Relaxed structures from a DFT study of Pt on Al's site at the antiphase boundary on (110) in NiAl (Pm-3m)

They can include metastable forms and reference structures, such as a clean host or a free molecule. Learned potentials proposed many of the starting structures, and made any amorphous part.

A guest at one site (Al71Ni72Pt), relaxed in r2SCAN:
144
Lattice="0 8.1003 0 -8.5917 0 0 -1.4319 -2.842 24.3886" pbc="T T T"
Ni -8.598 2.439 0.945
Ni -5.732 2.44 0.945
Al -7.164 0.414 0.952
Al -4.3 0.415 0.953
Al -1.438 0.415 0.953
Ni -2.868 2.441 0.951
Al -7.165 4.467 0.952
Al -4.3 4.467 0.952
Al -1.438 4.467 0.952
Ni -8.598 6.49 0.961
Ni -5.732 6.49 0.96
Ni -2.869 6.492 0.959
Ni -8.597 0.407 2.973
Ni -5.733 0.408 2.973
Ni -2.868 0.405 2.982
Al -7.164 2.435 2.967
Al -4.3 2.434 2.969
Al -1.437 2.434 2.97
Ni -8.597 4.458 2.975
Ni -5.732 4.458 2.975
Ni -2.869 4.459 2.979
Al -7.165 6.484 2.985
Al -4.304 6.484 2.984
Al -1.434 6.484 2.984
Al -7.164 0.41 5.003
Al -4.307 0.408 5.009
Al -1.432 0.408 5.009
Ni -8.598 2.437 4.974
Ni -5.731 2.437 4.973
Ni -2.869 2.434 4.989
Al -7.165 4.461 5.005
Al -4.306 4.461 5.009
Al -1.432 4.461 5.009
Ni -8.591 6.489 5.019
Ni -5.738 6.488 5.019
Ni -2.868 6.485 4.999
Ni -2.87 0.405 7.032
Al -7.164 2.427 6.982
Al -4.292 2.429 7.001
Al -1.447 2.429 7
Ni -2.87 4.464 7.034
Al -7.165 6.48 7.045
Al -4.305 6.478 7.023
Al -1.433 6.478 7.023
Ni -8.579 0.401 7.054
Ni -5.751 0.4 7.055
Ni -8.582 4.464 7.059
Ni -5.748 4.464 7.059
Ni -8.629 2.403 8.926
Ni -5.702 2.404 8.927
Ni -2.869 6.446 9.021
Al -4.299 0.368 9.057
Al -1.439 0.368 9.057
Ni -2.87 2.398 9.06
Al -7.166 4.373 9.138
Al -4.297 4.426 9.062
Al -1.441 4.427 9.063
Ni -8.588 6.441 9.052
Ni -5.743 6.442 9.053
Al -7.165 0.424 9.169
Al -4.377 2.405 11.006
Al -1.362 2.405 11.005
Al -4.261 6.428 11.034
Al -1.477 6.428 11.034
Al -7.166 6.454 11.045
Ni -8.719 0.252 11.111
Ni -5.611 0.251 11.112
Ni -2.869 0.397 11.065
Pt -7.165 2.339 11.133
Ni -2.869 4.387 11.084
Ni -8.637 4.482 11.109
Ni -5.694 4.482 11.108
Ni -7.165 -0.36 13.199
Ni -4.266 -0.362 13.224
Ni -1.471 -0.362 13.225
Al -8.564 1.671 13.189
Al -5.766 1.67 13.188
Al -2.868 1.682 13.195
Ni -4.319 3.685 13.196
Ni -1.418 3.685 13.196
Al -2.869 5.689 13.249
Al -8.616 5.75 13.247
Al -5.712 5.751 13.246
Ni -7.163 3.803 13.266
Al -8.599 -0.356 15.204
Al -5.729 -0.356 15.203
Al -2.868 -0.348 15.221
Ni -7.164 1.658 15.221
Ni -4.314 1.675 15.189
Ni -1.422 1.675 15.19
Al -8.6 3.693 15.214
Al -5.729 3.693 15.215
Al -2.868 3.685 15.2
Ni -7.164 5.713 15.231
Ni -4.291 5.717 15.235
Ni -1.445 5.718 15.236
Ni -7.163 -0.391 17.228
Ni -4.299 -0.383 17.236
Ni -1.438 -0.384 17.236
Al -8.599 1.642 17.241
Al -5.73 1.642 17.241
Al -2.869 1.646 17.23
Ni -7.164 3.661 17.237
Ni -4.299 3.662 17.227
Ni -1.437 3.662 17.228
Al -8.597 5.694 17.252
Al -5.731 5.694 17.252
Al -2.869 5.693 17.256
Al -8.595 -0.383 19.262
Al -5.733 -0.383 19.262
Al -2.869 -0.383 19.263
Ni -7.165 1.645 19.267
Ni -4.3 1.64 19.266
Ni -1.438 1.639 19.264
Al -8.598 3.666 19.263
Al -5.731 3.666 19.263
Al -2.868 3.665 19.261
Ni -7.165 5.693 19.273
Ni -4.3 5.691 19.28
Ni -1.437 5.692 19.278
Al -8.596 -2.411 21.294
Al -5.734 -2.411 21.293
Al -2.869 -2.411 21.295
Ni -7.164 -0.383 21.288
Ni -4.301 -0.385 21.289
Ni -1.436 -0.384 21.289
Al -8.597 1.641 21.289
Al -5.733 1.64 21.288
Al -2.868 1.64 21.288
Ni -7.164 3.667 21.291
Ni -4.301 3.665 21.29
Ni -1.437 3.667 21.291
Ni -7.164 -2.418 23.316
Ni -4.301 -2.417 23.316
Ni -1.437 -2.416 23.317
Al -8.596 -0.393 23.312
Al -5.732 -0.393 23.313
Al -2.87 -0.392 23.313
Ni -7.164 1.631 23.314
Ni -4.3 1.632 23.31
Ni -1.437 1.632 23.314
Al -8.597 3.657 23.318
Al -5.733 3.657 23.318
Al -2.868 3.657 23.318

A guest at one site (Al71Ni72Pt), relaxed in r2SCAN:
144
Lattice="0 8.1003 0 -8.5917 0 0 -1.4319 -2.842 24.3886" pbc="T T T"
Al -7.165 0.429 0.944
Al -4.3 0.428 0.947
Al -1.437 0.428 0.947
Ni -8.596 2.454 0.949
Ni -5.733 2.454 0.948
Ni -2.869 2.456 0.955
Al -7.164 4.479 0.955
Al -4.304 4.481 0.955
Al -1.434 4.48 0.955
Ni -8.595 6.503 0.956
Ni -5.735 6.505 0.956
Ni -2.868 6.504 0.962
Ni -8.596 0.43 2.959
Ni -5.734 0.429 2.959
Ni -2.868 0.43 2.973
Al -7.164 2.457 2.975
Al -4.306 2.459 2.972
Al -1.431 2.459 2.972
Ni -8.59 4.48 2.987
Ni -5.739 4.479 2.987
Ni -2.869 4.483 2.969
Al -7.164 6.509 2.984
Al -4.308 6.507 2.982
Al -1.429 6.507 2.982
Al -7.165 0.447 4.987
Al -4.292 0.445 4.991
Al -1.444 0.444 4.992
Ni -8.59 2.481 5
Ni -5.739 2.48 5
Ni -2.868 2.478 4.971
Al -7.165 4.497 5.021
Al -4.303 4.497 5
Al -1.435 4.498 5.001
Ni -8.581 6.519 5.022
Ni -5.748 6.52 5.023
Ni -2.869 6.516 4.986
Ni -8.653 0.47 6.961
Ni -5.674 0.469 6.959
Al -7.165 2.429 7.05
Al -4.28 2.476 6.998
Al -1.458 2.477 6.999
Ni -8.589 4.503 7.041
Ni -5.74 4.502 7.042
Ni -2.869 4.505 7.016
Al -4.292 6.514 7.011
Al -1.445 6.514 7.011
Ni -2.868 0.444 7.062
Al -7.165 6.575 7.102
Ni -2.87 2.385 9.048
Ni -8.66 2.496 9.01
Ni -5.672 2.496 9.009
Ni -2.869 6.488 9.042
Pt -7.163 0.37 9.101
Al -4.369 0.39 9.068
Al -1.369 0.39 9.068
Al -7.165 4.446 9.065
Al -4.268 4.43 9.067
Al -1.471 4.431 9.067
Ni -8.697 6.37 9.058
Ni -5.633 6.369 9.059
Al -7.166 2.327 10.969
Al -4.303 2.414 11.039
Al -1.437 2.414 11.04
Al -7.166 6.516 10.972
Ni -2.869 0.379 11.056
Ni -8.577 4.415 11.07
Ni -5.754 4.415 11.071
Ni -2.869 4.407 11.101
Al -4.272 6.427 11.056
Al -1.467 6.427 11.056
Ni -8.704 0.346 11.184
Ni -5.627 0.346 11.183
Ni -7.166 -0.386 13.201
Ni -4.293 -0.407 13.217
Ni -1.446 -0.409 13.219
Al -8.604 1.632 13.247
Al -5.725 1.633 13.246
Al -2.868 1.621 13.233
Ni -7.165 3.639 13.182
Ni -4.304 3.661 13.201
Ni -1.434 3.66 13.203
Al -8.579 5.68 13.218
Al -5.75 5.68 13.217
Al -2.869 5.668 13.26
Al -8.596 -0.394 15.211
Al -5.733 -0.394 15.211
Al -2.869 -0.398 15.219
Ni -7.164 1.632 15.221
Ni -4.297 1.632 15.226
Ni -1.44 1.632 15.228
Al -8.593 3.655 15.203
Al -5.736 3.655 15.203
Al -2.869 3.656 15.21
Ni -7.164 5.681 15.227
Ni -4.316 5.678 15.221
Ni -1.422 5.679 15.221
Ni -7.164 -0.413 17.237
Ni -4.301 -0.417 17.239
Ni -1.436 -0.417 17.24
Al -8.597 1.616 17.248
Al -5.732 1.616 17.248
Ni -7.165 3.637 17.231
Ni -4.303 3.636 17.233
Ni -1.433 3.637 17.232
Al -8.595 5.666 17.249
Al -5.734 5.665 17.249
Al -2.869 5.664 17.242
Al -2.869 1.616 17.25
Al -8.596 -0.403 19.266
Al -5.733 -0.403 19.265
Al -2.869 -0.403 19.265
Ni -7.165 1.621 19.27
Ni -4.3 1.622 19.276
Ni -1.437 1.621 19.276
Al -8.596 3.646 19.264
Al -5.733 3.646 19.264
Al -2.869 3.647 19.261
Ni -7.164 5.671 19.273
Ni -4.3 5.672 19.27
Ni -1.438 5.672 19.269
Al -8.597 -2.419 21.29
Al -5.732 -2.419 21.292
Al -2.869 -2.419 21.291
Ni -7.164 -0.394 21.291
Ni -4.3 -0.392 21.289
Ni -1.437 -0.392 21.29
Al -8.596 1.632 21.295
Al -5.734 1.632 21.294
Al -2.869 1.632 21.295
Ni -7.164 3.659 21.29
Ni -4.3 3.658 21.29
Ni -1.438 3.658 21.29
Ni -7.164 -2.413 23.31
Ni -4.3 -2.415 23.313
Ni -1.437 -2.413 23.308
Al -8.597 -0.388 23.313
Al -5.732 -0.39 23.314
Al -2.87 -0.389 23.315
Ni -7.162 1.636 23.32
Ni -4.3 1.635 23.317
Ni -1.438 1.636 23.32
Al -8.596 3.66 23.315
Al -5.732 3.661 23.318
Al -2.869 3.66 23.318

A guest at one site (Al71Ni72Pt), relaxed in r2SCAN:
144
Lattice="0 8.1003 0 -8.5917 0 0 -1.4319 -2.842 24.3886" pbc="T T T"
Ni -8.594 2.445 0.933
Ni -5.736 2.445 0.933
Ni -2.869 2.447 0.941
Al -4.307 4.474 0.949
Al -1.431 4.474 0.948
Al -7.164 0.421 0.955
Al -4.307 0.419 0.951
Al -1.431 0.419 0.951
Al -7.165 4.471 0.951
Ni -8.59 6.495 0.971
Ni -5.74 6.495 0.972
Ni -2.869 6.497 0.953
Al -4.284 2.449 2.946
Al -1.453 2.449 2.946
Ni -8.586 0.417 2.992
Ni -5.743 0.417 2.993
Ni -2.87 0.41 2.96
Al -7.164 2.45 2.961
Ni -8.587 4.479 2.985
Ni -5.744 4.479 2.985
Ni -2.869 4.485 2.958
Al -7.165 6.499 2.998
Al -4.307 6.5 2.978
Al -1.431 6.5 2.978
Ni -8.691 2.459 4.886
Ni -5.637 2.459 4.885
Al -4.289 0.426 5
Al -1.449 0.426 4.999
Ni -2.869 2.461 5.007
Al -4.288 4.495 4.993
Al -1.45 4.495 4.993
Ni -8.579 6.514 5.007
Ni -5.75 6.514 5.008
Ni -2.869 6.512 4.976
Al -7.165 0.502 5.074
Al -7.165 4.416 5.07
Ni -2.869 0.476 7.045
Pt -7.166 2.471 6.991
Al -4.371 2.465 7.016
Al -1.366 2.466 7.016
Ni -2.869 4.47 7.043
Ni -8.686 4.587 7.04
Ni -5.645 4.584 7.042
Al -7.165 6.511 7.029
Al -4.265 6.516 7.028
Al -1.473 6.518 7.028
Ni -8.676 0.361 7.062
Ni -5.653 0.36 7.063
Al -7.165 0.445 9.024
Ni -2.87 2.43 9.028
Al -7.166 4.395 8.998
Al -4.284 0.394 9.089
Al -1.455 0.394 9.09
Ni -8.655 2.412 9.128
Ni -5.677 2.412 9.125
Al -4.293 4.455 9.08
Al -1.445 4.455 9.079
Ni -8.589 6.476 9.054
Ni -5.744 6.475 9.055
Ni -2.87 6.471 9.081
Al -7.166 2.425 11.05
Al -7.166 6.473 11.031
Al -4.31 6.471 11.047
Al -1.429 6.472 11.047
Ni -8.585 0.389 11.071
Ni -5.744 0.389 11.071
Ni -2.87 0.379 11.1
Al -4.288 2.423 11.052
Al -1.452 2.422 11.053
Ni -8.583 4.445 11.058
Ni -5.748 4.446 11.059
Ni -2.867 4.447 11.087
Ni -7.164 -0.386 13.203
Ni -4.307 -0.386 13.205
Ni -1.43 -0.385 13.205
Al -8.596 1.632 13.238
Al -5.732 1.632 13.238
Al -2.868 1.634 13.245
Ni -7.164 3.665 13.201
Ni -4.304 3.668 13.2
Ni -1.433 3.667 13.201
Al -8.592 5.682 13.231
Al -5.735 5.682 13.232
Al -2.868 5.688 13.238
Al -8.595 -0.393 15.209
Al -5.733 -0.393 15.209
Al -2.868 -0.393 15.207
Ni -7.163 1.633 15.224
Ni -4.301 1.632 15.225
Ni -1.435 1.631 15.225
Al -8.596 3.657 15.208
Al -5.733 3.658 15.208
Al -2.868 3.658 15.206
Ni -7.164 5.684 15.219
Ni -4.302 5.683 15.221
Ni -1.433 5.683 15.22
Ni -7.163 -0.422 17.234
Ni -4.3 -0.421 17.232
Ni -1.437 -0.421 17.233
Al -8.596 1.611 17.248
Al -5.733 1.611 17.248
Al -2.869 1.612 17.247
Ni -7.164 3.628 17.234
Ni -4.3 3.629 17.234
Ni -1.436 3.63 17.235
Al -8.596 5.66 17.246
Al -5.732 5.66 17.246
Al -2.869 5.661 17.245
Al -8.596 -0.407 19.26
Al -5.731 -0.406 19.261
Al -2.869 -0.406 19.26
Ni -7.164 1.618 19.272
Ni -4.3 1.619 19.272
Ni -1.438 1.619 19.271
Al -8.596 3.644 19.265
Al -5.732 3.644 19.265
Al -2.868 3.644 19.264
Ni -7.164 5.67 19.27
Ni -4.301 5.67 19.271
Ni -1.438 5.67 19.27
Al -8.597 -2.423 21.29
Al -5.732 -2.422 21.292
Al -2.869 -2.423 21.292
Ni -7.165 -0.394 21.28
Ni -4.3 -0.396 21.285
Ni -1.437 -0.395 21.28
Al -8.597 1.629 21.29
Al -5.732 1.629 21.292
Al -2.869 1.628 21.292
Ni -7.164 3.656 21.294
Ni -4.3 3.655 21.294
Ni -1.438 3.655 21.294
Ni -7.167 -2.422 23.313
Ni -4.3 -2.423 23.316
Ni -1.434 -2.422 23.313
Al -8.597 -0.396 23.304
Al -5.733 -0.397 23.306
Al -2.868 -0.396 23.306
Ni -7.166 1.629 23.31
Ni -4.3 1.63 23.316
Ni -1.435 1.629 23.311
Al -8.596 3.654 23.32
Al -5.736 3.654 23.32
Al -2.866 3.654 23.32

A guest at one site (Al71Ni72Pt), relaxed in r2SCAN:
144
Lattice="0 8.1003 0 -8.5917 0 0 -1.4319 -2.842 24.3886" pbc="T T T"
Ni -5.656 2.436 0.849
Al -4.287 0.404 0.938
Al -1.451 0.404 0.938
Ni -0.081 2.435 0.851
Al -4.289 4.47 0.941
Al -1.449 4.47 0.941
Ni -2.869 6.487 0.931
Al -7.165 0.473 1.015
Ni -2.869 2.438 0.975
Al -7.165 4.401 1.019
Ni -8.583 6.486 0.957
Ni -5.746 6.486 0.958
Ni -8.681 0.322 2.974
Ni -5.648 0.32 2.975
Ni -2.869 0.442 2.979
Pt -7.165 2.438 2.979
Al -4.376 2.439 2.977
Al -1.361 2.44 2.977
Ni -2.869 4.435 2.979
Ni -8.679 4.555 2.987
Ni -5.652 4.552 2.987
Al -7.165 6.491 2.981
Al -4.265 6.489 2.979
Al -1.473 6.49 2.979
Al -7.165 0.493 4.94
Al -4.29 0.423 5.02
Al -1.449 0.423 5.02
Ni -2.869 2.453 4.978
Al -7.165 4.423 4.95
Al -4.285 4.489 5.024
Al -1.454 4.489 5.024
Ni -8.586 6.507 5.001
Ni -5.744 6.506 5.002
Ni -2.869 6.507 5.027
Ni -8.677 2.463 5.103
Ni -5.652 2.463 5.1
Ni -8.586 0.434 7.024
Ni -5.744 0.434 7.025
Al -7.165 2.458 7.043
Al -4.287 2.458 7.048
Al -1.452 2.458 7.049
Ni -8.587 4.496 7.028
Ni -5.744 4.497 7.029
Al -7.165 6.51 7.011
Al -4.305 6.508 7.032
Al -1.433 6.509 7.032
Ni -2.87 0.43 7.056
Ni -2.869 4.5 7.061
Ni -8.591 6.482 9.042
Ni -5.74 6.482 9.042
Al -7.165 0.409 9.064
Al -4.307 0.406 9.068
Al -1.431 0.406 9.067
Ni -8.596 2.431 9.067
Ni -5.734 2.431 9.067
Ni -2.869 2.433 9.06
Al -7.165 4.456 9.067
Al -4.307 4.459 9.07
Al -1.431 4.459 9.07
Ni -2.87 6.483 9.059
Al -7.165 2.428 11.044
Al -4.301 2.429 11.044
Al -1.438 2.429 11.044
Al -7.165 6.478 11.037
Al -4.304 6.48 11.037
Al -1.435 6.479 11.037
Ni -8.595 0.397 11.076
Ni -5.735 0.397 11.075
Ni -2.868 0.398 11.071
Ni -8.595 4.446 11.078
Ni -5.734 4.446 11.078
Ni -2.87 4.449 11.073
Ni -7.163 -0.377 13.196
Ni -4.301 -0.376 13.195
Ni -1.437 -0.377 13.196
Al -8.596 1.642 13.236
Al -5.732 1.642 13.236
Al -2.868 1.641 13.235
Ni -7.164 3.673 13.201
Ni -4.299 3.673 13.202
Ni -1.438 3.674 13.201
Al -8.595 5.692 13.233
Al -5.732 5.692 13.233
Al -2.869 5.692 13.232
Al -8.596 -0.386 15.201
Al -5.731 -0.386 15.203
Al -2.869 -0.386 15.202
Ni -7.163 1.639 15.222
Ni -4.299 1.639 15.22
Ni -1.437 1.639 15.221
Al -8.596 3.665 15.208
Al -5.733 3.665 15.208
Al -2.868 3.664 15.209
Ni -7.163 5.693 15.218
Ni -4.3 5.69 15.219
Ni -1.437 5.691 15.219
Ni -7.164 -0.414 17.223
Ni -4.299 -0.416 17.228
Ni -1.437 -0.416 17.223
Al -8.597 1.617 17.244
Al -5.731 1.617 17.245
Al -2.869 1.616 17.246
Ni -7.162 3.635 17.238
Ni -4.3 3.635 17.236
Ni -1.437 3.634 17.237
Al -8.596 5.665 17.242
Al -5.732 5.666 17.244
Al -2.869 5.666 17.244
Al -8.597 -0.405 19.252
Al -5.732 -0.405 19.254
Al -2.868 -0.405 19.254
Ni -7.166 1.619 19.267
Ni -4.301 1.622 19.273
Ni -1.435 1.621 19.268
Al -8.596 3.645 19.266
Al -5.735 3.645 19.266
Al -2.866 3.645 19.265
Ni -7.166 5.67 19.266
Ni -4.3 5.669 19.272
Ni -1.435 5.669 19.265
Al -8.596 -2.423 21.291
Al -5.739 -2.426 21.289
Al -2.863 -2.426 21.289
Ni -7.166 -0.397 21.268
Ni -4.301 -0.397 21.279
Ni -1.436 -0.397 21.268
Al -8.597 1.625 21.293
Al -5.739 1.627 21.291
Al -2.863 1.628 21.291
Ni -7.172 3.654 21.303
Ni -4.3 3.653 21.284
Ni -1.43 3.654 21.302
Ni -7.175 -2.433 23.326
Ni -4.301 -2.437 23.295
Ni -1.426 -2.433 23.325
Al -8.596 -0.402 23.294
Al -5.719 -0.401 23.291
Al -2.882 -0.402 23.292
Ni -7.177 1.63 23.33
Ni -4.3 1.633 23.297
Ni -1.425 1.63 23.33
Al -8.597 3.649 23.333
Al -5.737 3.648 23.312
Al -2.865 3.648 23.312

A guest at one site (Al71Ni72Pt), relaxed in r2SCAN:
144
Lattice="0 8.1003 0 -8.5917 0 0 -1.4319 -2.842 24.3886" pbc="T T T"
Pt -7.164 0.417 0.953
Al -4.374 0.417 0.954
Al -1.364 0.418 0.954
Ni -2.869 2.414 0.956
Ni -5.648 2.531 0.954
Ni -0.09 2.533 0.953
Al -7.165 4.467 0.954
Al -4.265 4.467 0.954
Al -1.473 4.468 0.954
Ni -5.647 6.402 0.957
Ni -0.09 6.403 0.956
Ni -2.869 6.521 0.955
Al -7.165 2.379 2.914
Al -7.165 6.552 2.917
Ni -2.869 0.414 2.964
Al -4.288 2.448 2.993
Al -1.449 2.447 2.992
Ni -8.584 4.463 2.979
Ni -5.746 4.463 2.979
Ni -2.869 4.463 3.007
Al -4.287 6.482 2.993
Al -1.45 6.483 2.993
Ni -8.674 0.413 3.082
Ni -5.656 0.413 3.08
Al -7.165 0.421 5.027
Al -4.289 0.422 5.032
Al -1.45 0.422 5.033
Ni -8.584 2.452 4.987
Ni -5.745 2.453 4.988
Ni -2.868 2.456 5.019
Al -7.165 4.472 4.992
Al -4.306 4.471 5.012
Al -1.432 4.471 5.013
Ni -8.585 6.489 4.989
Ni -5.744 6.489 4.988
Ni -2.869 6.487 5.018
Ni -2.869 0.434 7.049
Al -7.165 2.452 7.026
Al -4.307 2.453 7.028
Al -1.431 2.454 7.028
Ni -8.59 4.484 7.025
Ni -5.74 4.484 7.027
Ni -2.869 4.483 7.044
Al -7.165 6.503 7.025
Al -4.307 6.5 7.027
Al -1.431 6.5 7.027
Ni -8.596 0.434 7.06
Ni -5.735 0.433 7.06
Ni -2.869 6.48 9.049
Al -7.165 0.405 9.077
Al -4.302 0.405 9.074
Al -1.437 0.405 9.074
Ni -8.596 2.43 9.055
Ni -5.735 2.43 9.056
Ni -2.87 2.431 9.051
Al -7.165 4.455 9.063
Al -4.304 4.455 9.063
Al -1.434 4.455 9.062
Ni -8.596 6.48 9.054
Ni -5.735 6.48 9.053
Al -7.165 2.43 11.04
Al -4.302 2.429 11.039
Al -1.438 2.428 11.039
Al -7.165 6.477 11.038
Al -4.301 6.478 11.037
Al -1.438 6.478 11.037
Ni -8.596 0.395 11.082
Ni -5.734 0.396 11.082
Ni -2.87 0.397 11.076
Ni -8.598 4.447 11.069
Ni -5.731 4.449 11.069
Ni -2.869 4.448 11.069
Ni -7.165 -0.38 13.2
Ni -4.299 -0.377 13.198
Ni -1.438 -0.379 13.199
Al -8.596 1.642 13.236
Al -5.733 1.641 13.236
Al -2.868 1.642 13.235
Ni -7.164 3.675 13.195
Ni -4.302 3.674 13.197
Ni -1.437 3.674 13.196
Al -8.597 5.692 13.23
Al -5.731 5.692 13.231
Al -2.869 5.691 13.23
Al -8.597 -0.385 15.203
Al -5.731 -0.385 15.205
Al -2.869 -0.385 15.206
Ni -7.163 1.641 15.224
Ni -4.299 1.64 15.223
Ni -1.437 1.64 15.223
Al -8.596 3.664 15.202
Al -5.732 3.665 15.205
Al -2.869 3.664 15.204
Ni -7.164 5.691 15.212
Ni -4.3 5.69 15.216
Ni -1.437 5.69 15.212
Ni -7.165 -0.414 17.228
Ni -4.3 -0.413 17.234
Ni -1.435 -0.414 17.228
Al -8.596 1.617 17.248
Al -5.735 1.618 17.248
Al -2.866 1.618 17.248
Ni -7.166 3.636 17.229
Ni -4.299 3.635 17.233
Ni -1.435 3.636 17.228
Al -8.597 5.668 17.235
Al -5.733 5.667 17.237
Al -2.868 5.667 17.237
Ni -7.167 5.672 19.25
Al -8.596 -0.403 19.262
Al -5.739 -0.401 19.26
Al -2.862 -0.401 19.26
Ni -7.172 1.623 19.283
Ni -4.301 1.623 19.265
Ni -1.43 1.623 19.282
Al -8.596 3.648 19.263
Al -5.738 3.646 19.26
Al -2.862 3.646 19.26
Ni -4.3 5.673 19.261
Ni -1.435 5.672 19.25
Al -8.596 -2.42 21.273
Al -5.719 -2.42 21.267
Al -2.882 -2.42 21.268
Ni -7.177 -0.386 21.301
Ni -4.3 -0.383 21.271
Ni -1.425 -0.387 21.301
Al -8.597 1.631 21.308
Al -5.738 1.63 21.287
Al -2.864 1.63 21.288
Ni -4.302 3.647 21.271
Ni -7.175 3.652 21.302
Ni -1.425 3.651 21.302
Ni -7.085 -2.42 23.213
Ni -1.515 -2.42 23.216
Ni -4.3 -2.422 23.332
Al -5.719 -0.388 23.301
Al -2.882 -0.388 23.302
Ni -7.178 1.629 23.317
Ni -4.3 1.629 23.288
Ni -1.422 1.629 23.317
Al -5.72 3.646 23.303
Al -2.881 3.646 23.302
Al -8.597 -0.458 23.378
Al -8.596 3.716 23.38
